Relaxed point defects in KSmP2S6 (P21)

Each is one defect in a periodic cell, named by the atoms that it adds and removes. Nearby atoms may have rearranged, and its site needn't be the most stable one. Unless it was free, the lattice is the bulk crystal's, which may come from another functional.

S in place of one P atom (K6P11S37Sm6, charge -2, atomic moments summing to 0.6 μB), loosely relaxed in r2SCAN:
60
Lattice="6.5476 7.4413 -0.0121 6.07 0 10.0192 7.0251 -7.4413 -10.0434" pbc="T T T"
S 7.577 -5.309 -7.488
S 12.723 -1.658 -7.31
P 11.444 -0.116 -7.111
S 11.133 0.498 -5.265
K 14.532 -0.238 -5.088
S 8.654 -3.154 -4.994
K 5.441 -3.67 -4.933
K 7.953 -0.036 -4.881
K 11.814 -3.727 -4.749
S 8.775 -4.874 -4.023
P 8.617 3.686 -2.931
S 13.786 2.214 -2.774
S 7.281 2.209 -2.717
S 12.669 -1.485 -2.542
S 6.062 -1.437 -2.48
P 7.902 -2.312 -1.911
S 10.252 3.151 -1.818
P 14.366 -2.123 -1.724
S 2.665 -0.703 -1.668
S 15.84 -0.707 -1.72
P 7.745 5.32 -1.697
S 9.26 -0.65 -1.623
S 10.369 -4.157 -1.495
S 12.322 0.773 -0.158
S 12.244 -6.767 -0.069
Sm 4.815 -2.041 -0.073
S 5.703 0.76 -0.15
Sm 8.489 1.611 -0.084
Sm 15.101 1.889 -0.108
Sm 11.182 -2.097 -0.028
Sm 17.733 -2.069 0.019
Sm 1.872 1.651 0.003
S 7.438 -2.96 0.075
S 14.062 -2.966 0.113
S 7.399 4.444 0.112
S 10.454 3.013 1.58
S 2.89 -0.622 1.708
S 15.924 -0.546 1.696
P 5.366 1.582 1.69
P 11.945 1.601 1.661
S 3.865 2.974 1.676
P 11.902 -5.899 1.759
S 10.481 -4.451 1.838
S 9.396 -0.572 1.759
S 7.068 2.225 2.503
S 13.61 2.239 2.55
S 5.867 -1.544 2.632
S 12.355 -1.528 2.712
P 4.5 -0.103 2.866
P 11.031 -0.039 2.874
S 4.191 0.496 4.715
S 10.717 0.639 4.704
K 11.633 3.758 4.916
K 7.59 0.061 5.016
S 8.476 4.191 5.27
S 14.949 4.367 5.256
P 8.184 3.626 7.134
S 6.821 2.173 7.384
S 12.099 5.951 7.509
S 9.804 3.098 8.28

S in place of one P atom (K6P11S37Sm6, charge -4, atomic moments summing to 0.6 μB), relaxed in r2SCAN:
60
Lattice="6.5476 7.4413 -0.0121 6.07 0 10.0192 7.0251 -7.4413 -10.0434" pbc="T T T"
S 10.685 -4.225 -8.135
S 7.488 -5.208 -7.568
S 12.835 -1.573 -7.349
P 11.481 -0.098 -7.202
S 11.162 0.571 -5.378
K 14.577 0.05 -5.074
K 5.543 -3.736 -4.978
K 11.898 -3.698 -4.89
S 8.815 -3.365 -4.886
K 8.092 -0.321 -4.856
P 8.749 3.734 -2.984
P 8.442 -3.62 -2.884
S 7.561 2.125 -2.757
S 13.854 2.066 -2.774
S 12.758 -1.453 -2.607
S 6.184 -0.969 -2.271
S 9.894 -0.729 -2.137
S 10.53 3.381 -2.032
S 10.244 -4.339 -1.898
P 14.451 -2.125 -1.804
S 15.935 -0.745 -1.74
P 7.773 5.28 -1.702
S 2.653 -0.724 -1.594
S 7.182 -0.561 -0.58
Sm 9.259 1.264 -0.575
Sm 11.158 -2.167 -0.261
S 12.311 -6.788 -0.176
Sm 14.913 1.753 -0.152
S 12.202 0.66 -0.078
S 14.032 -2.982 0.001
Sm 4.93 -1.964 0.045
S 4.782 0.989 -0.048
Sm 2.016 1.681 0.015
S 7.41 4.339 0.05
Sm 4.733 5.342 0.012
S 7.162 -3.458 0.195
P 11.88 -5.892 1.614
S 10.401 -4.505 1.557
S 9.378 -0.736 1.629
S 15.963 -0.645 1.66
S 10.465 2.878 1.66
P 11.918 1.454 1.792
P 5.04 1.699 1.824
S 2.668 -0.673 1.985
S 6.845 2.169 2.459
S 12.325 -1.735 2.602
S 5.756 -1.414 2.75
P 10.986 -0.272 2.826
S 13.587 1.885 2.769
P 4.297 -0.039 3.021
S 10.648 0.287 4.702
S 4.101 0.556 4.903
K 11.673 3.545 4.911
K 7.484 0.075 5.004
S 8.514 4.267 5.182
S 14.955 4.409 5.182
P 8.242 3.663 7.039
S 6.897 2.195 7.312
S 12.144 5.877 7.433
S 9.866 3.148 8.172
